Relaxed point defects in MgAgAlS3 (Cc)

Each is one defect in a periodic cell, named by the atoms that it adds and removes. Nearby atoms may have rearranged, and its site needn't be the most stable one. Unless it was free, the lattice is the bulk crystal's, which may come from another functional.

P in place of one S atom (Ag12Al12Mg12PS35, charge +1), loosely relaxed in r2SCAN+rVV10:
72
Lattice="11.8281 0 -0.0119 5.914 -10.299 -0.0059 0.0565 0 -12.7729" pbc="T T T"
Mg 13.885 -4.577 -12.724
Ag 4.049 -1.164 -12.735
Mg 7.997 -1.211 -12.719
S 12.106 -1.087 -10.608
S 12.208 -7.879 -10.492
S 6.162 -4.423 -10.498
S 8.048 -8.018 -10.435
S 10.133 -4.782 -10.268
S 13.827 -4.705 -10.29
S 7.853 -1.216 -10.286
S 4.144 -1.331 -10.222
Al 6.477 -9.356 -9.73
Al 11.977 -5.784 -9.607
Mg 8.044 -5.718 -9.56
Ag 10.099 -2.353 -9.569
Al 6.014 -2.319 -9.605
Ag 10.23 -9.205 -9.534
Ag 4.214 -5.759 -9.481
Mg 2.112 -2.399 -9.535
Mg 13.925 -9.282 -9.382
S 16.33 -8.404 -9.239
P 5.774 -9.15 -7.494
S 11.974 -5.884 -7.318
S 5.946 -2.399 -7.311
S 7.721 -5.585 -7.158
S 1.703 -2.171 -7.15
S 9.831 -2.202 -7.061
S 13.633 -9.12 -6.991
S 9.909 -8.914 -7.04
S 4.022 -5.494 -6.972
Al 11.635 -1.082 -6.564
Al 11.801 -7.966 -6.396
Mg 7.818 -7.86 -6.404
Al 5.906 -4.49 -6.42
Ag 3.891 -1.066 -6.357
Ag 9.95 -4.63 -6.307
Mg 13.759 -4.474 -6.343
Mg 7.813 -1.152 -6.295
Ag 15.83 -7.887 -6.122
S 11.938 -0.9 -4.253
S 11.96 -7.817 -4.112
S 6.059 -4.38 -4.127
S 7.741 -8.005 -3.968
S 13.663 -4.59 -3.924
S 7.749 -1.187 -3.878
S 10.005 -4.709 -3.797
S 4.063 -1.301 -3.839
S 15.876 -8.127 -3.65
Al 5.962 -9.161 -3.254
Ag 9.945 -9.147 -3.209
Mg 7.916 -5.701 -3.179
Al 11.867 -5.729 -3.216
Mg 1.949 -2.262 -3.236
Al 5.925 -2.299 -3.208
Ag 10.028 -2.238 -3.201
Mg 13.77 -9.192 -3.134
Ag 4.055 -5.601 -3.094
S 6.145 -9.358 -0.95
S 12.02 -5.93 -0.928
S 6.05 -2.465 -0.915
S 7.774 -5.697 -0.752
S 1.872 -2.316 -0.799
S 13.718 -9.201 -0.677
S 10.102 -9.039 -0.673
S 10.024 -2.149 -0.67
Ag 15.876 -7.981 -0.565
S 4.108 -5.542 -0.542
Mg 8.035 -8.008 -0.089
Al 11.915 -1.181 -0.13
Al 11.934 -8.019 -0.017
Al 5.999 -4.553 -0.021
Ag 9.976 -4.597 -0.018

P in place of one S atom (Ag12Al12Mg12PS35, atomic moments summing to 0.6 μB), relaxed in r2SCAN+rVV10:
72
Lattice="11.8281 0 -0.0119 5.914 -10.299 -0.0059 0.0565 0 -12.7729" pbc="T T T"
Mg 7.977 -8.017 -12.747
Ag 10.012 -4.594 -12.724
Mg 13.894 -4.577 -12.726
Ag 4.073 -1.153 -12.72
Mg 7.982 -1.154 -12.714
S 12.028 -7.824 -10.526
S 6.12 -4.383 -10.519
S 12.023 -0.955 -10.54
S 15.923 -8.156 -10.265
S 7.802 -8.029 -10.332
S 13.714 -4.589 -10.305
S 7.809 -1.176 -10.29
S 10.038 -4.731 -10.198
S 4.115 -1.296 -10.194
Mg 13.869 -9.163 -9.55
Al 5.975 -9.149 -9.628
Ag 10.012 -9.133 -9.557
Ag 4.109 -5.72 -9.602
Al 11.911 -5.732 -9.623
Al 5.988 -2.294 -9.611
Mg 7.96 -5.739 -9.541
Mg 2.026 -2.278 -9.524
Ag 10.065 -2.272 -9.525
P 6.055 -9.272 -7.292
S 12.029 -5.899 -7.329
S 6.058 -2.433 -7.314
S 13.716 -9.141 -7.113
S 7.799 -5.658 -7.111
S 4.129 -5.54 -7.059
S 1.837 -2.248 -7.097
S 10.019 -8.967 -7.02
S 10.003 -2.187 -6.996
Al 11.903 -7.993 -6.436
Ag 15.939 -7.974 -6.393
Mg 13.865 -4.554 -6.358
Al 5.994 -4.532 -6.431
Al 11.838 -1.117 -6.398
Mg 7.952 -7.938 -6.282
Ag 10.002 -4.622 -6.322
Mg 7.943 -1.158 -6.35
Ag 4.019 -1.116 -6.342
S 12.03 -7.838 -4.141
S 6.086 -4.407 -4.134
S 12.005 -1.009 -4.09
S 15.954 -8.221 -3.868
S 7.815 -8.038 -3.857
S 13.718 -4.635 -3.93
S 7.78 -1.193 -3.921
S 10.024 -4.76 -3.803
S 4.098 -1.321 -3.816
Al 6.011 -9.207 -3.228
Ag 10.052 -9.172 -3.163
Mg 13.856 -9.194 -3.161
Ag 4.105 -5.785 -3.176
Al 11.902 -5.751 -3.228
Al 5.969 -2.315 -3.224
Ag 9.995 -2.307 -3.155
Mg 7.934 -5.726 -3.129
Mg 2.03 -2.33 -3.136
S 6.055 -9.332 -0.938
S 11.989 -5.901 -0.935
S 6.06 -2.454 -0.929
S 13.668 -9.155 -0.735
S 7.755 -5.704 -0.709
S 1.835 -2.283 -0.713
S 10.008 -9.004 -0.635
S 4.091 -5.551 -0.648
S 9.998 -2.145 -0.63
Al 11.872 -7.997 -0.045
Ag 15.845 -7.999 -0.021
Al 5.958 -4.55 -0.037
Al 11.862 -1.132 -0.048
